Relaxed structures from a DFT study of Al(CH3CH(CH2)CH3)3Cl adsorbed on Al/Sc-terminated Al3Sc(111)

They can include metastable forms and reference structures, such as a clean host or a free molecule. Learned potentials proposed many of the starting structures, and made any amorphous part.

A slab (Al85C12ClH27Sc28), relaxed in rev-vdW-DF2 with the first 56 atoms held:
153
Lattice="15.3199 0 0 -7.66 13.2674 0 0 0 27.5" pbc="T T F"
Sc 0 0 6
Al 7.66 0 6
Al 2.736 0.948 6
Al 10.396 0.948 6
Sc 5.471 1.895 6
Al 13.131 1.895 6
Al 0.547 2.843 6
Al 8.207 2.843 6
Al 3.283 3.791 6
Sc 10.943 3.791 6
Al -1.641 4.738 6
Al 6.019 4.738 6
Sc 1.094 5.686 6
Al 8.754 5.686 6
Al -3.83 6.634 6
Al 3.83 6.634 6
Al -1.094 7.581 6
Sc 6.566 7.581 6
Al 1.641 8.529 6
Al 9.301 8.529 6
Sc -3.283 9.477 6
Al 4.377 9.477 6
Al -0.547 10.424 6
Al 7.113 10.424 6
Al -5.471 11.372 6
Sc 2.189 11.372 6
Al -2.736 12.32 6
Al 4.924 12.32 6
Al 6.019 0.316 8.364
Al 13.678 0.316 8.364
Al 1.094 1.264 8.364
Sc 8.754 1.264 8.364
Al 3.83 2.211 8.364
Al 11.49 2.211 8.364
Sc -1.094 3.159 8.364
Al 6.566 3.159 8.364
Al 1.641 4.107 8.364
Al 9.301 4.107 8.364
Sc 4.377 5.054 8.364
Al 12.037 5.054 8.364
Al -0.547 6.002 8.364
Al 7.113 6.002 8.364
Al 2.189 6.95 8.364
Sc 9.848 6.95 8.364
Al -2.736 7.897 8.364
Al 4.924 7.897 8.364
Sc 0 8.845 8.364
Al 7.66 8.845 8.364
Al -4.924 9.793 8.364
Al 2.736 9.793 8.364
Al -2.189 10.74 8.364
Sc 5.471 10.74 8.364
Al 0.547 11.688 8.364
Al 8.207 11.688 8.364
Sc -4.377 12.636 8.364
Al 3.283 12.636 8.364
Sc 12.043 0.636 10.718
Sc 2.19 2.53 10.722
Sc 7.664 4.426 10.722
Sc -2.186 6.318 10.721
Sc 3.285 8.214 10.72
Sc 8.752 10.109 10.716
Sc -1.099 12.004 10.729
Al 4.371 0.634 10.798
Al -0.555 1.609 10.774
Al 7.13 1.58 10.809
Al 9.83 2.504 10.775
Al 4.926 3.484 10.806
Al 12.623 3.473 10.777
Al -0.02 4.402 10.777
Al 2.774 5.367 10.775
Al 10.391 5.405 10.778
Al 5.452 6.298 10.774
Al 0.538 7.301 10.779
Al 8.245 7.264 10.777
Al -4.388 8.198 10.794
Al -1.617 9.154 10.788
Al 6.006 9.193 10.776
Al 1.08 10.088 10.792
Al -3.84 11.066 10.773
Al 3.854 11.055 10.792
Al 6.543 11.982 10.779
Al -5.978 12.945 10.778
Al 1.639 12.975 10.779
Sc 15.314 0.006 13.065
Sc 10.96 3.801 13.066
Sc 1.093 5.692 13.066
Sc 6.57 7.592 13.065
Al 7.724 0.024 13.162
Al 2.707 0.905 13.193
Al 10.397 0.979 13.214
Al 8.278 2.83 13.189
Al 3.274 3.861 13.193
Al 5.992 4.804 13.185
Al -1.068 7.588 13.233
Al 1.625 8.525 13.247
Al 9.295 8.498 13.22
Sc -3.285 9.475 13.161
Al 4.407 9.495 13.248
Al -0.516 10.391 13.2
Al -5.481 11.405 13.208
Sc 2.207 11.374 13.151
Al -2.804 12.31 13.158
Al 4.95 12.304 13.238
Sc 5.479 1.905 13.318
Al 13.151 1.919 13.262
Al 0.531 2.854 13.267
Al -1.629 4.723 13.261
Al 8.772 5.704 13.274
Al 3.836 6.631 13.265
Al 11.473 6.636 13.252
Al 7.1 10.434 13.263
H 2.181 12.235 15.287
H -2.398 9.387 15.468
H -4.185 9.799 15.459
H -2.099 11.826 15.502
Cl 5.506 2.002 15.779
H 2.355 10.508 15.874
H 8.154 0.408 15.989
H -3.667 12.475 16.026
C -3.304 9.547 16.092
H 0.023 11.169 16.146
C 2.122 11.549 16.166
C -2.729 12.022 16.404
H -3.528 8.587 16.583
C 0.74 11.687 16.817
H 2.927 11.899 16.833
C 0.309 13.157 16.954
C -3.055 10.689 17.092
Al 6.019 0.163 17.341
H -5.161 11.106 17.426
H 8.63 0.397 17.681
H -2.192 10.37 17.709
C -4.268 10.835 18.015
H 0.989 9.895 18.055
C 0.729 10.959 18.164
H 7.418 2.645 18.365
H 5.928 3.573 18.646
H -4.485 9.898 18.55
H -0.26 11.018 18.647
H 4.351 1.443 18.74
H -4.109 11.628 18.76
H 1.456 11.418 18.855
C 5.273 0.903 19.033
C 6.72 2.994 19.146
H 4.917 0.046 19.638
H 7.275 3.676 19.808
H 7.94 0.581 19.881
C 6.138 1.812 19.927
C 7.249 1.018 20.619
H 5.496 2.233 20.726
H 6.834 0.191 21.217
H 7.84 1.658 21.292

A slab (Al85C12ClH27Sc28), relaxed in rev-vdW-DF2 with the first 56 atoms held:
153
Lattice="15.3199 0 0 -7.66 13.2674 0 0 0 27.5" pbc="T T F"
Sc 0 0 6
Al 7.66 0 6
Al 2.736 0.948 6
Al 10.396 0.948 6
Sc 5.471 1.895 6
Al 13.131 1.895 6
Al 0.547 2.843 6
Al 8.207 2.843 6
Al 3.283 3.791 6
Sc 10.943 3.791 6
Al -1.641 4.738 6
Al 6.019 4.738 6
Sc 1.094 5.686 6
Al 8.754 5.686 6
Al -3.83 6.634 6
Al 3.83 6.634 6
Al -1.094 7.581 6
Sc 6.566 7.581 6
Al 1.641 8.529 6
Al 9.301 8.529 6
Sc -3.283 9.477 6
Al 4.377 9.477 6
Al -0.547 10.424 6
Al 7.113 10.424 6
Al -5.471 11.372 6
Sc 2.189 11.372 6
Al -2.736 12.32 6
Al 4.924 12.32 6
Al 6.019 0.316 8.364
Al 13.678 0.316 8.364
Al 1.094 1.264 8.364
Sc 8.754 1.264 8.364
Al 3.83 2.211 8.364
Al 11.49 2.211 8.364
Sc -1.094 3.159 8.364
Al 6.566 3.159 8.364
Al 1.641 4.107 8.364
Al 9.301 4.107 8.364
Sc 4.377 5.054 8.364
Al 12.037 5.054 8.364
Al -0.547 6.002 8.364
Al 7.113 6.002 8.364
Al 2.189 6.95 8.364
Sc 9.848 6.95 8.364
Al -2.736 7.897 8.364
Al 4.924 7.897 8.364
Sc 0 8.845 8.364
Al 7.66 8.845 8.364
Al -4.924 9.793 8.364
Al 2.736 9.793 8.364
Al -2.189 10.74 8.364
Sc 5.471 10.74 8.364
Al 0.547 11.688 8.364
Al 8.207 11.688 8.364
Sc -4.377 12.636 8.364
Al 3.283 12.636 8.364
Sc 12.029 0.636 10.721
Al 4.371 0.663 10.733
Sc 2.187 2.53 10.725
Sc 7.665 4.43 10.727
Sc -2.185 6.314 10.717
Sc 3.29 8.211 10.72
Al 1.101 10.088 10.742
Sc 8.739 10.104 10.697
Al -0.562 1.603 10.776
Al 7.131 1.583 10.791
Al 9.821 2.503 10.784
Al 4.923 3.506 10.796
Al 12.616 3.469 10.78
Al -0.02 4.402 10.777
Al 2.777 5.367 10.785
Al 10.39 5.41 10.782
Al 5.456 6.296 10.782
Al 0.538 7.302 10.788
Al 8.248 7.262 10.783
Al -4.383 8.21 10.816
Al -1.63 9.143 10.786
Al 6.008 9.187 10.775
Al -3.855 11.072 10.804
Al 3.87 11.052 10.773
Sc -1.108 11.997 10.763
Al 6.54 11.992 10.785
Al -6.006 12.945 10.774
Al 1.628 12.985 10.771
Sc 15.294 0.019 13.123
Al 2.736 0.906 13.149
Sc 10.944 3.805 13.069
Sc 1.101 5.686 13.072
Sc 6.575 7.586 13.069
Al -0.406 10.347 13.109
Sc 2.217 11.37 13.056
Al -2.813 12.397 13.101
Al 7.717 0.006 13.183
Sc 5.47 1.889 13.186
Al 13.124 1.933 13.237
Al 8.234 2.83 13.241
Al 0.518 2.877 13.217
Al -1.067 7.583 13.248
Sc -3.263 9.517 13.205
Al 7.083 10.431 13.236
Al -5.534 11.393 13.155
Al 4.926 12.303 13.25
Al 10.381 0.962 13.27
Al 3.289 3.825 13.251
Al -1.636 4.731 13.261
Al 6.007 4.754 13.26
Al 8.777 5.716 13.262
Al -3.841 6.649 13.26
Al 3.849 6.617 13.262
Al 1.661 8.518 13.274
Al 9.309 8.527 13.256
Al 4.4 9.492 13.265
H 5.956 0.774 15.199
Cl -2.526 11.064 15.223
H 7.943 12.72 15.433
H 4.509 1.838 15.512
H 2.086 1.207 15.664
H -0.378 1.105 15.834
C 5.364 1.304 15.992
H 6.56 3.109 15.988
C 0.243 0.266 16.195
H -5.274 11.969 16.184
H 8.116 1.189 16.317
C 1.663 0.708 16.566
C 6.284 2.311 16.71
C -5.108 12.779 16.924
Al -3.135 13.033 17.022
H 7.384 13.079 17.055
C 7.589 1.657 17.166
H 1.011 2.626 17.394
H 4.642 3.504 17.519
H 8.267 2.403 17.609
C 1.624 1.756 17.678
H -3.953 10.18 17.726
H 7.407 0.875 17.919
H 2.635 2.121 17.919
C 5.556 2.997 17.868
H -5.452 12.354 17.888
H -2.384 9.454 18.141
H -1.203 11.758 18.156
H 6.197 3.751 18.348
C -2.145 12.208 18.528
H 1.196 1.325 18.599
H 5.266 2.266 18.643
C -3.284 9.931 18.564
H -3.796 9.185 19.191
H -1.818 13.037 19.188
C -2.899 11.169 19.38
H -3.836 11.634 19.745
H -1.137 10.281 20.297
C -2.08 10.759 20.609
H -2.628 10.044 21.243
H -1.823 11.634 21.225

A slab (Al85C12ClH27Sc28), relaxed in rev-vdW-DF2 with the first 56 atoms held:
153
Lattice="15.3199 0 0 -7.66 13.2674 0 0 0 27.5" pbc="T T F"
Sc 0 0 6
Al 7.66 0 6
Al 2.736 0.948 6
Al 10.396 0.948 6
Sc 5.471 1.895 6
Al 13.131 1.895 6
Al 0.547 2.843 6
Al 8.207 2.843 6
Al 3.283 3.791 6
Sc 10.943 3.791 6
Al -1.641 4.738 6
Al 6.019 4.738 6
Sc 1.094 5.686 6
Al 8.754 5.686 6
Al -3.83 6.634 6
Al 3.83 6.634 6
Al -1.094 7.581 6
Sc 6.566 7.581 6
Al 1.641 8.529 6
Al 9.301 8.529 6
Sc -3.283 9.477 6
Al 4.377 9.477 6
Al -0.547 10.424 6
Al 7.113 10.424 6
Al -5.471 11.372 6
Sc 2.189 11.372 6
Al -2.736 12.32 6
Al 4.924 12.32 6
Al 6.019 0.316 8.364
Al 13.678 0.316 8.364
Al 1.094 1.264 8.364
Sc 8.754 1.264 8.364
Al 3.83 2.211 8.364
Al 11.49 2.211 8.364
Sc -1.094 3.159 8.364
Al 6.566 3.159 8.364
Al 1.641 4.107 8.364
Al 9.301 4.107 8.364
Sc 4.377 5.054 8.364
Al 12.037 5.054 8.364
Al -0.547 6.002 8.364
Al 7.113 6.002 8.364
Al 2.189 6.95 8.364
Sc 9.848 6.95 8.364
Al -2.736 7.897 8.364
Al 4.924 7.897 8.364
Sc 0 8.845 8.364
Al 7.66 8.845 8.364
Al -4.924 9.793 8.364
Al 2.736 9.793 8.364
Al -2.189 10.74 8.364
Sc 5.471 10.74 8.364
Al 0.547 11.688 8.364
Al 8.207 11.688 8.364
Sc -4.377 12.636 8.364
Al 3.283 12.636 8.364
Sc 12.046 0.63 10.736
Sc 2.193 2.533 10.723
Sc 7.658 4.427 10.721
Sc -2.186 6.321 10.724
Sc 3.286 8.214 10.721
Sc 8.76 10.107 10.719
Sc -1.093 12.006 10.724
Al 4.352 0.609 10.78
Al -0.543 1.601 10.775
Al 7.143 1.583 10.767
Al 9.832 2.518 10.77
Al 4.914 3.51 10.773
Al 12.619 3.479 10.786
Al -0.023 4.401 10.784
Al 2.771 5.369 10.779
Al 10.391 5.393 10.788
Al 5.454 6.299 10.78
Al 0.538 7.299 10.777
Al 8.244 7.259 10.782
Al -4.396 8.187 10.781
Al -1.607 9.155 10.775
Al 6.01 9.198 10.782
Al 1.09 10.102 10.806
Al 3.841 11.049 10.795
Al -3.841 11.087 10.777
Al 6.566 11.986 10.773
Al -5.99 12.95 10.791
Al 1.639 12.966 10.798
Sc 0.009 0.008 13.145
Al 10.348 1.011 13.133
Sc 5.458 1.912 13.063
Sc 10.939 3.798 13.12
Sc 1.095 5.692 13.07
Sc 6.57 7.579 13.073
Sc -3.29 9.475 13.067
Al 7.627 0.091 13.167
Al 2.751 0.933 13.247
Al 13.154 1.953 13.187
Al 8.194 2.833 13.227
Al 0.537 2.878 13.219
Al 1.603 8.508 13.21
Al 4.421 9.485 13.217
Al -0.585 10.366 13.181
Al 7.102 10.41 13.217
Al -5.442 11.391 13.24
Al 4.973 12.268 13.151
Al 3.295 3.82 13.263
Al -1.634 4.731 13.276
Al 5.997 4.752 13.264
Al 8.763 5.712 13.259
Al 3.836 6.619 13.267
Al 11.47 6.642 13.27
Al -1.088 7.596 13.266
Al 9.307 8.51 13.264
Sc 2.177 11.397 13.293
Al -2.752 12.33 13.276
H -0.163 0.876 15.33
H 12.451 0.499 15.529
H 7.652 12.341 15.633
H 10.233 3.686 15.688
Cl 1.914 11.709 15.722
H 5.217 12.052 15.77
H 9.221 1.414 15.895
C 15.235 0.073 16.103
H 11.489 2.458 16.096
C 5.048 13.011 16.307
H 7.888 3.453 16.422
H 3.805 9.592 16.447
C 10.585 2.966 16.463
H 0.861 0.262 16.636
C 9.468 1.98 16.818
H 13.759 2.319 16.799
C 14.002 0.163 17.016
C 8.205 2.753 17.216
H 10.874 3.575 17.336
H 7.369 2.065 17.413
H 4.031 8.079 17.357
C 3.592 9.089 17.406
Al 3.402 12.689 17.415
H 2.499 8.984 17.485
H 5.924 10.535 17.451
C 13.904 1.575 17.602
C 9.904 0.976 17.905
H 6.521 12.728 17.85
H -0.499 1.846 18.147
H 8.383 3.34 18.133
H 8.994 0.516 18.338
H 13.055 1.668 18.297
H 6.181 9.046 18.385
C 5.687 10.031 18.402
C 4.173 9.885 18.578
H 10.361 1.534 18.747
C 3.466 11.24 18.785
H 2.407 11.049 19.047
H 6.135 10.618 19.22
H 4.015 9.276 19.491
H 3.89 11.719 19.692

A slab (Al85C12ClH27Sc28), relaxed in rev-vdW-DF2 with the first 56 atoms held:
153
Lattice="15.3199 0 0 -7.66 13.2674 0 0 0 27.5" pbc="T T F"
Sc 0 0 6
Al 7.66 0 6
Al 2.736 0.948 6
Al 10.396 0.948 6
Sc 5.471 1.895 6
Al 13.131 1.895 6
Al 0.547 2.843 6
Al 8.207 2.843 6
Al 3.283 3.791 6
Sc 10.943 3.791 6
Al -1.641 4.738 6
Al 6.019 4.738 6
Sc 1.094 5.686 6
Al 8.754 5.686 6
Al -3.83 6.634 6
Al 3.83 6.634 6
Al -1.094 7.581 6
Sc 6.566 7.581 6
Al 1.641 8.529 6
Al 9.301 8.529 6
Sc -3.283 9.477 6
Al 4.377 9.477 6
Al -0.547 10.424 6
Al 7.113 10.424 6
Al -5.471 11.372 6
Sc 2.189 11.372 6
Al -2.736 12.32 6
Al 4.924 12.32 6
Al 6.019 0.316 8.364
Al 13.678 0.316 8.364
Al 1.094 1.264 8.364
Sc 8.754 1.264 8.364
Al 3.83 2.211 8.364
Al 11.49 2.211 8.364
Sc -1.094 3.159 8.364
Al 6.566 3.159 8.364
Al 1.641 4.107 8.364
Al 9.301 4.107 8.364
Sc 4.377 5.054 8.364
Al 12.037 5.054 8.364
Al -0.547 6.002 8.364
Al 7.113 6.002 8.364
Al 2.189 6.95 8.364
Sc 9.848 6.95 8.364
Al -2.736 7.897 8.364
Al 4.924 7.897 8.364
Sc 0 8.845 8.364
Al 7.66 8.845 8.364
Al -4.924 9.793 8.364
Al 2.736 9.793 8.364
Al -2.189 10.74 8.364
Sc 5.471 10.74 8.364
Al 0.547 11.688 8.364
Al 8.207 11.688 8.364
Sc -4.377 12.636 8.364
Al 3.283 12.636 8.364
Sc 12.04 0.632 10.724
Sc 2.183 2.531 10.719
Al 9.88 2.528 10.73
Sc -2.187 6.321 10.725
Al 5.451 6.318 10.743
Sc 3.285 8.215 10.717
Sc 8.758 10.113 10.725
Sc -1.099 11.987 10.693
Al 4.372 0.624 10.815
Al -0.556 1.614 10.779
Al 7.138 1.556 10.805
Al 4.907 3.478 10.783
Al 12.62 3.476 10.796
Al -0.02 4.404 10.78
Sc 7.654 4.409 10.763
Al 2.78 5.364 10.79
Al 10.394 5.387 10.79
Al 0.541 7.293 10.779
Al 8.247 7.262 10.777
Al -4.4 8.188 10.785
Al -1.603 9.15 10.782
Al 6.01 9.197 10.769
Al 1.086 10.083 10.788
Al 3.857 11.05 10.783
Al -3.842 11.088 10.781
Al 6.55 11.983 10.78
Al -5.979 12.95 10.783
Al 1.636 12.954 10.769
Sc 0.017 0.008 13.071
Al 10.351 0.946 13.133
Al 8.299 2.788 13.105
Al 5.921 4.865 13.112
Sc 1.091 5.691 13.07
Sc 6.562 7.608 13.056
Sc -3.279 9.487 13.068
Sc 2.203 11.355 13.145
Al 0.021 13.213 13.131
Sc 5.509 1.919 13.199
Al 13.173 1.907 13.248
Sc 10.943 3.789 13.189
Al -1.618 4.72 13.244
Al 8.748 5.741 13.193
Al 11.469 6.665 13.238
Al 4.406 9.494 13.23
Al -0.547 10.391 13.231
Al 4.965 12.305 13.22
Al 2.754 0.94 13.259
Al 0.54 2.855 13.258
Al 3.28 3.819 13.255
Al 3.814 6.647 13.271
Al -1.086 7.597 13.273
Al 1.619 8.527 13.254
Al 9.311 8.522 13.271
Al 7.106 10.442 13.266
Al -5.448 11.402 13.259
Al -2.74 12.327 13.254
Cl 6.987 2.804 15.223
H 9.852 4.191 15.251
H 10.992 2.772 15.412
H 1.404 11.735 15.422
H 10.632 0.411 15.638
H 3.14 11.213 15.661
H 12.195 4.874 15.883
C 10.46 3.581 15.971
C 2.271 11.725 16.122
H 8.144 0.306 16.577
H 10.214 6.269 16.556
C 2.618 13.153 16.554
C 11.492 4.499 16.658
Al 9.014 2.627 17.036
H 1.946 11.105 16.974
C 9.057 0.632 17.115
H 4.679 12.664 17.095
H 12.845 2.873 17.201
C 10.838 5.73 17.288
C 3.788 13.138 17.538
C 12.332 3.725 17.674
H 11.604 6.429 17.657
H 11.725 0.888 17.848
H 5.927 3.359 17.784
H 7.99 4.766 17.918
H -2.22 4.372 18.126
H 10.197 5.453 18.139
H 8.895 0.313 18.163
C 7.984 3.734 18.319
H 3.519 12.573 18.446
H 11.703 3.336 18.494
H 6.743 1.182 18.631
C 6.539 3.365 18.706
H 8.589 3.791 19.25
H 5.973 5.419 19.192
C 6.444 1.973 19.335
C 5.937 4.416 19.645
H 5.417 1.754 19.666
H 4.888 4.188 19.888
H 7.101 1.902 20.219
H 6.503 4.456 20.591
